Crystal record: Fr2MgS2 (Ibam)

The starting structure is a guess, made by putting other elements into another crystal's structure, with its cell estimated from like compounds, by learned potentials and a fit to DFT's volumes.

The geometry is from HSE06 (VASP, 450 eV cutoff) under symmetry constraints. Values from r2SCAN (VASP) and the machine-learned potential PET-MAD-S 1.6 follow a separate relaxation.

Computing times, on virtual CPUs of a shared Intel Xeon server
Method | k-points | One run
HSE06 (VASP) | 3×3×3 | 6.6 min on 16 CPUs
r2SCAN (VASP) | 5×5×5 | 5 min on 6 CPUs
SCAN (VASP) | 5×5×5 | 11 min on 2 CPUs
MS-PBEl (VASP) | 5×5×5 | 3.2 min on 8 CPUs
LC-ωPBE (VASP) | 3×3×3 | 5.6 min on 16 CPUs
PET-MAD-S 1.6 | n/a | under 1 s on 1 CPU
One run is the wall time to compute the 10-atom cell from scratch, at fixed geometry with those k-points, plus any analysis of its bands, orbitals and charges, which differs between methods. Semilocal runs correct the energies, forces and stresses of HSE06 (VASP) for a coarse k-mesh, and a single run's time leaves them out.

The formation energy's elemental references include the S8 molecule. The HSE06 k-mesh is coarse, which can put its gap about 0.05 eV off.

The crystal is orthorhombic (Ibam). Its primitive cell in POSCAR format:
Fr2MgS2
1.0
-3.7866 7.0839 3.2887
3.7866 -7.0839 3.2887
3.7866 7.0839 -3.2887
Mg S Fr
2 4 4
Direct
0.75 0.75 0
0.25 0.25 0
0.5931 0.6729 0.266
0.4069 0.3271 0.734
0.9069 0.1729 0.0798
0.0931 0.8271 0.9202
0.8499 0.6621 0.512
0.1501 0.3379 0.488
0.6501 0.1621 0.8122
0.3499 0.8379 0.1878

At 0 K, PET-MAD-S 1.6 finds no imaginary vibration in a supercell of 80 atoms.

Property | Method and value
Band gap (eV) | HSE06 gives 3.18, r2SCAN gives 2.77
Formation energy (eV/atom) | HSE06 gives −1.315, r2SCAN gives −1.465, PET-MAD-S 1.6 gives −1.439
Volume per atom (Å³) | HSE06 gives 35.29, r2SCAN gives 35.20, PET-MAD-S 1.6 gives 34.61
Bulk modulus (GPa) | PET-MAD-S 1.6 gives 23

In HSE06 the gap is indirect; the conduction edge is mainly Fr s and S s. LC-ωPBE typically makes a semiconductor's gap 4.5 eV too wide. The hybrid LC-ωPBE in the program VASP disagrees on the band gap, giving 7.99 eV.